Relaxed structures from a DFT study of an O vacancy near the interface of orthorhombic Hf0.5Zr0.5O2(100) on amorphous SiO2

They can include metastable forms and reference structures, such as a clean host or a free molecule. Learned potentials proposed many of the starting structures, and made any amorphous part.

A reaction's end (H2Hf25O173Si37Zr25), relaxed in HSE06:
262
Lattice="11.3069 0 0 0.0483 11.343 0 0 0 25.8547" pbc="T T T"
O 9.697 7.956 0.003
O 11.216 10.237 0.046
O 6.76 1.046 0.144
O 2.886 5.993 0.117
O 4.957 7.649 0.248
O 9.321 1.858 0.261
O 0.367 6.77 0.293
O 7.274 8.842 0.279
O 4.915 4.131 0.401
O 2.461 10.921 0.381
Zr 9.122 4.101 0.949
Zr 2.412 1.819 0.965
Hf 1.108 4.971 0.97
Hf 3.559 9.292 1.079
Zr 11.294 8.571 1.197
Hf 5.919 2.767 1.349
Zr 4.639 5.834 1.291
Zr 6.834 10.693 1.288
Hf 10.461 0.584 1.438
Hf 8.229 7.373 1.401
O 4.244 1.606 1.79
O 10.914 3.699 1.85
O 8.79 10.732 1.754
O 6.583 6.19 1.871
O 1.857 8.444 1.89
O 7.68 3.313 2.423
O 5.322 10.077 2.418
O 0.921 1.073 2.467
O 2.01 3.381 2.46
O 3.172 5.565 2.628
O 8.879 5.593 2.595
O 9.903 7.913 2.556
O 6.474 1.015 2.737
O 4.147 7.901 2.674
O 11.023 10.212 2.693
O 0.691 6.143 2.932
O 5.282 4.036 2.998
O 7.489 8.661 2.975
O 3.01 10.733 3.035
O 9.784 1.62 3.1
Zr 4.59 0.499 3.623
Zr 0.246 2.831 3.625
Zr 2.412 7.312 3.624
Zr 7.046 5.102 3.653
Zr 9.258 9.675 3.728
Hf 7.944 1.798 4.024
Hf 3.421 4.063 4.016
Hf 10.294 6.283 4.025
Hf 5.648 8.576 3.973
Hf 1.248 10.864 3.991
O 3.501 1.977 4.473
O 10.344 4.23 4.537
O 5.829 6.519 4.482
O 1.255 8.781 4.512
O 8.094 11.09 4.527
O 0.501 1.267 5.041
O 5.057 10.33 5.032
O 7.294 3.544 5.058
O 2.751 5.798 5.11
O 9.568 8.075 5.056
O 1.676 3.534 5.25
O 8.47 5.806 5.235
O 6.183 1.281 5.337
O 3.947 8.062 5.277
O 10.714 10.36 5.28
O 4.681 4.251 5.715
O 0.186 6.52 5.719
O 6.964 8.81 5.675
O 2.467 11.08 5.723
O 9.168 2.012 5.758
Zr 2.292 1.782 6.295
Zr 9.094 4.064 6.31
Zr 4.562 6.325 6.291
Zr 0.063 8.613 6.283
Zr 6.838 10.874 6.292
Hf 10.354 0.614 6.623
Hf 8.108 7.409 6.601
Hf 3.631 9.661 6.622
Hf 5.841 2.865 6.67
Hf 1.346 5.119 6.67
O 6.412 6.228 7.127
O 1.904 8.55 7.146
O 4.11 1.748 7.199
O 10.921 3.983 7.201
O 8.667 10.826 7.168
O 0.812 1.127 7.625
O 9.878 7.942 7.645
O 7.605 3.428 7.729
O 3.123 5.653 7.69
O 5.383 10.228 7.651
O 11.021 10.211 7.842
O 8.759 5.675 7.867
O 4.247 7.969 7.88
O 6.491 1.159 7.976
O 1.956 3.392 7.969
O 7.501 8.56 8.324
O 9.754 1.758 8.427
O 5.224 3.954 8.433
O 0.736 6.266 8.355
O 3.043 10.815 8.382
Zr 6.922 5.21 8.934
Zr 2.479 7.414 8.897
Zr 9.196 9.73 8.888
Zr 4.715 0.636 8.97
Zr 0.157 2.866 8.973
Hf 10.193 6.402 9.204
Hf 1.201 10.823 9.176
Hf 5.683 8.691 9.287
Hf 7.906 1.912 9.354
Hf 3.405 4.023 9.371
O 5.681 6.598 9.697
O 1.202 8.769 9.673
O 10.331 4.34 9.896
O 8.226 11.26 9.911
O 3.494 1.956 10.002
O 0.581 1.207 10.165
O 9.591 8.142 10.233
O 5.151 10.458 10.236
O 2.705 5.808 10.268
O 7.298 3.702 10.444
O 8.407 5.953 10.425
O 10.682 10.375 10.373
O 6.162 1.457 10.625
O 3.868 8.191 10.56
O 1.585 3.522 10.691
O 6.993 8.941 10.933
O 9.142 2.191 11.144
O 4.645 4.301 11.059
O 11.295 6.528 11.057
O 2.26 10.863 11.149
Zr 9.045 4.255 11.539
Zr 4.418 6.398 11.459
Zr 0.105 8.653 11.453
Zr 2.147 1.568 11.565
Hf 10.026 0.427 11.69
Zr 6.72 10.955 11.651
Hf 8.209 7.56 11.835
Hf 1.171 5.215 11.934
Hf 5.902 3.062 12.118
O 6.35 6.386 12.165
O 1.786 8.254 12.316
Hf 3.321 9.501 12.335
O 8.467 11.021 12.502
O 0.278 1.471 12.708
O 10.795 3.912 12.723
O 2.944 5.84 12.847
O 9.863 8.199 12.885
O 10.979 10.329 12.939
O 3.481 1.059 12.988
O 8.761 5.827 12.999
O 6.102 1.276 13.134
O 5.136 10.417 13.075
O 4.584 7.749 13.196
O 7.438 3.842 13.259
O 1.867 3.298 13.365
O 7.26 8.304 13.522
Si 0.262 2.799 13.648
O 4.545 3.482 13.583
Si 6.08 7.257 13.572
Si 4.798 0.531 13.782
O 0.768 5.86 13.84
H 8.767 1.288 13.925
H 8.936 2.011 13.995
Si 10.301 9.305 14.007
Si 7.798 5.197 14.162
O 2.666 9.894 14.188
Si 3.186 3.57 14.407
Si 2.247 6.173 14.358
O 6.47 6.056 14.629
O 0.249 8.758 14.846
O 9.153 9.683 15.08
O 2.919 4.953 15.195
O 2.472 7.5 15.232
Si 1.815 8.993 15.208
O 4.793 0.685 15.411
O 2.947 2.411 15.509
O 8.689 5.059 15.505
O 0.344 0.436 15.919
Si 11.193 1.99 15.886
O 9.623 1.969 16.321
Si 4.18 1.858 16.382
O 9.442 7.467 16.451
O 5.184 3.135 16.564
Si 9.152 9.059 16.589
Si 9.403 5.881 16.724
O 1.701 9.681 16.696
O 0.675 2.906 16.972
O 10.854 5.22 16.998
Si 0.47 10.657 17.111
O 10.374 9.837 17.336
O 7.593 3.088 17.436
O 7.722 9.256 17.373
Si 8.918 2.264 17.751
Si 6.12 3.578 17.808
O 3.719 1.437 17.884
Si 11.242 3.963 17.957
O 8.675 5.618 18.127
O 6.146 5.16 18.184
O 0.651 0.166 18.48
O 8.531 0.912 18.533
O 9.966 3.171 18.588
Si 7.072 8.995 18.861
Si 7.373 5.872 19.015
O 5.615 2.737 19.09
O 0.848 4.411 19.189
O 7.348 7.458 19.236
O 5.469 9.097 19.201
Si 4.283 1.864 19.361
O 1.396 6.937 19.658
O 7.788 10.077 19.825
Si 8.57 0.112 19.936
O 0.73 9.432 19.896
Si 0.359 10.983 19.976
O 4.686 0.524 20.136
Si 1.257 5.468 20.317
O 10.12 11.118 20.339
O 3.345 2.685 20.41
O 7.497 5.168 20.456
Si 1.599 8.273 20.546
O 3.146 8.736 20.526
Si 4.75 8.822 20.649
O 2.692 5.115 20.933
O 1.106 0.429 21.123
O 7.997 1.05 21.102
O 5.131 4.373 21.259
O 5.286 7.474 21.37
Si 3.615 3.923 21.457
O 0.234 5.548 21.581
Si 4.735 0.186 21.722
Si 6.633 4.669 21.724
O 5.153 9.97 21.722
O 0.957 8.007 22.018
O 7.305 3.32 22.273
O 3.33 0.424 22.427
Si 7.301 1.72 22.369
O 5.81 1.115 22.486
Si 1.75 0.642 22.576
Si 0.447 6.649 22.769
O 6.543 5.798 22.88
Si 5.512 7.047 22.918
O 3.381 3.678 23.048
O 1.428 2.116 23.164
O 8.117 1.4 23.741
O 4.124 6.712 23.652
O 10.412 6.718 23.663
O 1.262 10.913 23.679
O 1.644 6.296 23.777
O 6.204 8.243 23.78
Si 2.523 2.847 24.152
Si 2.845 6.963 24.648
O 3.325 1.741 24.994
O 2.689 8.481 25.175
Si 7.948 1.884 25.255
Si 10.21 6.419 25.265
Si 5.894 8.681 25.283
Si 1.155 11.081 25.268
O 1.872 3.569 25.508
O 10.7 4.783 25.544
O 7.461 3.382 25.634
O 5.222 10.102 25.666
O 0.598 1.2 25.793
O 8.66 5.873 25.83

A reaction's end (H2Hf25O173Si37Zr25), relaxed in HSE06:
262
Lattice="11.3069 0 0 0.0483 11.343 0 0 0 25.8547" pbc="T T T"
O 9.695 7.971 0
O 6.759 1.041 0.136
O 11.202 10.248 0.061
O 9.324 1.858 0.245
O 2.89 5.979 0.198
O 4.956 7.63 0.241
O 7.271 8.841 0.244
O 0.344 6.769 0.327
O 4.937 4.145 0.382
O 2.462 10.902 0.39
Zr 9.109 4.108 0.935
Hf 1.091 4.955 0.945
Zr 2.415 1.829 0.971
Hf 3.56 9.256 1.034
Zr 11.286 8.585 1.209
Hf 5.928 2.773 1.331
Zr 4.656 5.818 1.325
Zr 6.828 10.683 1.278
Hf 10.457 0.603 1.442
Hf 8.228 7.396 1.396
O 8.785 10.752 1.749
O 4.245 1.638 1.789
O 10.9 3.705 1.838
O 6.593 6.221 1.87
O 1.851 8.468 1.885
O 7.678 3.337 2.404
O 2.008 3.419 2.436
O 5.3 10.108 2.398
O 0.917 1.106 2.47
O 8.883 5.616 2.582
O 9.889 7.942 2.56
O 6.478 1.032 2.727
O 3.202 5.603 2.682
O 4.14 7.936 2.662
O 11.019 10.239 2.698
O 0.695 6.166 2.937
O 7.471 8.717 2.943
O 5.284 4.073 2.972
O 9.779 1.642 3.098
O 3.001 10.789 3.065
Zr 4.586 0.535 3.615
Zr 0.243 2.866 3.619
Zr 7.048 5.138 3.647
Zr 2.406 7.344 3.619
Zr 9.249 9.715 3.724
Hf 7.939 1.829 4.015
Hf 3.422 4.098 4.028
Hf 10.293 6.317 4.015
Hf 5.636 8.619 3.961
Hf 1.242 10.904 3.997
O 3.506 2.017 4.477
O 10.334 4.264 4.515
O 5.827 6.564 4.465
O 1.247 8.82 4.509
O 8.093 11.128 4.529
O 0.495 1.313 5.042
O 7.29 3.581 5.04
O 5.051 10.372 5.027
O 2.74 5.845 5.128
O 9.56 8.119 5.051
O 1.674 3.579 5.231
O 8.462 5.851 5.216
O 6.181 1.32 5.333
O 3.943 8.111 5.27
O 10.704 10.404 5.285
O 9.163 2.055 5.749
O 4.687 4.303 5.7
O 0.172 6.565 5.713
O 6.96 8.861 5.656
O 2.451 11.128 5.739
Zr 2.285 1.833 6.293
Zr 9.093 4.11 6.293
Zr 4.553 6.379 6.283
Zr 0.06 8.661 6.275
Zr 6.835 10.918 6.289
Hf 10.351 0.666 6.622
Hf 8.106 7.464 6.585
Hf 3.63 9.717 6.617
Hf 5.841 2.908 6.659
Hf 1.349 5.174 6.66
O 6.402 6.295 7.106
O 1.904 8.603 7.131
O 4.102 1.803 7.204
O 10.93 4.022 7.157
O 8.658 10.892 7.178
O 0.807 1.187 7.629
O 9.87 8.01 7.638
O 5.375 10.289 7.646
O 7.604 3.481 7.699
O 3.129 5.709 7.692
O 8.745 5.744 7.831
O 1.962 3.446 7.947
O 4.247 8.035 7.879
O 11.016 10.271 7.85
O 6.487 1.211 7.974
O 0.738 6.331 8.33
O 7.5 8.631 8.313
O 9.755 1.807 8.418
O 5.223 4.008 8.406
O 3.037 10.873 8.394
Zr 6.913 5.274 8.899
Zr 2.476 7.498 8.881
Zr 9.196 9.8 8.894
Zr 4.706 0.698 8.971
Zr 0.148 2.942 8.952
Hf 10.185 6.484 9.166
Hf 1.192 10.901 9.184
Hf 7.907 1.973 9.336
Hf 5.688 8.761 9.286
Hf 3.405 4.09 9.355
O 5.69 6.672 9.682
O 1.2 8.848 9.66
O 10.267 4.419 9.762
O 8.247 11.324 9.958
O 3.497 2.003 10.058
O 0.589 1.298 10.175
O 2.73 5.897 10.243
O 9.583 8.225 10.236
O 5.166 10.528 10.226
O 7.277 3.764 10.375
O 8.394 6.041 10.396
O 10.68 10.458 10.393
O 6.168 1.517 10.608
O 1.619 3.619 10.63
O 3.878 8.275 10.566
O 7.007 9.007 10.948
O 4.66 4.381 11.025
O 11.311 6.643 10.973
O 9.112 2.269 11.128
O 2.194 10.91 11.175
Zr 4.45 6.48 11.443
Zr 0.102 8.741 11.442
Zr 9.011 4.344 11.459
Zr 2.104 1.637 11.578
Hf 9.961 0.494 11.718
Zr 6.717 11.019 11.661
Hf 1.228 5.359 11.808
Hf 8.222 7.62 11.849
Hf 5.873 3.094 12.067
O 6.377 6.449 12.154
O 10.89 4.115 12.309
O 1.784 8.28 12.302
Hf 3.292 9.561 12.367
O 8.421 11.183 12.598
O 0.085 1.646 12.723
O 3.01 5.843 12.822
O 9.891 8.237 12.896
O 3.388 0.982 13.016
O 8.764 5.844 13
O 10.955 10.387 12.993
O 6.027 1.312 13.095
O 5.139 10.43 13.058
O 7.412 3.86 13.192
O 4.604 7.793 13.19
O 1.805 3.294 13.336
Si 0.13 3.097 13.46
O 4.461 3.418 13.509
O 7.283 8.338 13.547
Si 6.095 7.296 13.575
Si 4.761 0.535 13.766
O 0.8 5.843 13.766
Si 7.778 5.184 14.131
Si 10.361 9.302 14.057
Si 2.281 6.108 14.31
O 2.704 9.852 14.267
Si 3.132 3.5 14.379
H 10.641 3.498 14.61
O 6.471 6.068 14.608
O 0.324 8.708 14.844
H 0.603 1.853 14.883
O 2.889 4.878 15.17
O 2.554 7.405 15.195
Si 1.887 8.878 15.246
O 9.251 9.579 15.205
O 4.794 0.66 15.394
O 2.928 2.36 15.505
O 8.627 4.928 15.484
Si 0.027 1.556 16.176
O 0.393 11.336 16.166
O 9.716 1.711 16.34
Si 4.172 1.818 16.368
O 9.504 7.245 16.397
O 5.161 3.103 16.548
Si 9.422 5.667 16.701
Si 9.223 8.824 16.652
O 1.801 9.326 16.826
O 10.827 4.881 16.933
O 0.709 2.56 17.252
O 7.597 2.919 17.297
Si 0.554 10.228 17.324
O 7.787 9.035 17.417
O 10.454 9.43 17.537
Si 8.88 2.061 17.695
Si 6.162 3.468 17.762
O 3.735 1.369 17.868
Si 11.185 3.723 18.029
O 8.746 5.489 18.149
O 6.232 5.038 18.168
O 8.415 0.736 18.483
O 9.869 2.962 18.612
O 0.848 11.14 18.629
Si 7.106 8.835 18.898
Si 7.439 5.732 19.037
O 5.67 2.627 19.052
O 5.495 8.954 19.189
Si 4.32 1.784 19.339
O 0.702 4.302 19.265
O 7.382 7.308 19.313
O 1.294 6.837 19.705
Si 8.509 0.013 19.928
O 7.793 9.938 19.863
O 4.711 0.448 20.13
Si 0.32 10.836 20.122
O 0.545 9.264 20.254
O 10.08 11.128 20.315
O 3.379 2.613 20.377
Si 1.181 5.36 20.357
O 3.111 8.653 20.394
O 7.544 5.014 20.471
Si 1.598 8.134 20.626
Si 4.713 8.715 20.609
O 2.646 5.014 20.905
O 7.93 0.975 21.075
O 1.043 0.387 21.193
O 5.117 4.35 21.192
Si 3.617 3.856 21.421
O 5.204 7.374 21.371
Si 4.715 0.09 21.712
Si 6.612 4.585 21.717
O 0.217 5.426 21.666
O 5.076 9.863 21.693
O 1.209 7.79 22.157
O 7.209 3.218 22.302
O 3.314 0.375 22.406
Si 7.267 1.619 22.375
O 5.803 0.962 22.521
Si 1.745 0.611 22.61
O 6.52 5.729 22.86
Si 0.503 6.501 22.857
Si 5.476 6.968 22.917
O 3.418 3.614 23.018
O 1.439 2.092 23.179
O 8.122 1.339 23.734
O 4.101 6.619 23.673
O 10.443 6.719 23.682
O 1.267 10.882 23.711
O 6.173 8.176 23.759
O 1.635 6.079 23.917
Si 2.548 2.826 24.148
Si 2.839 6.88 24.683
O 3.34 1.724 25.002
Si 7.952 1.867 25.239
O 2.671 8.415 25.155
Si 10.204 6.428 25.277
Si 5.888 8.654 25.257
Si 1.152 11.076 25.292
O 1.889 3.559 25.496
O 10.688 4.782 25.53
O 7.468 3.371 25.604
O 5.21 10.076 25.631
O 0.607 1.202 25.8
O 8.653 5.887 25.825
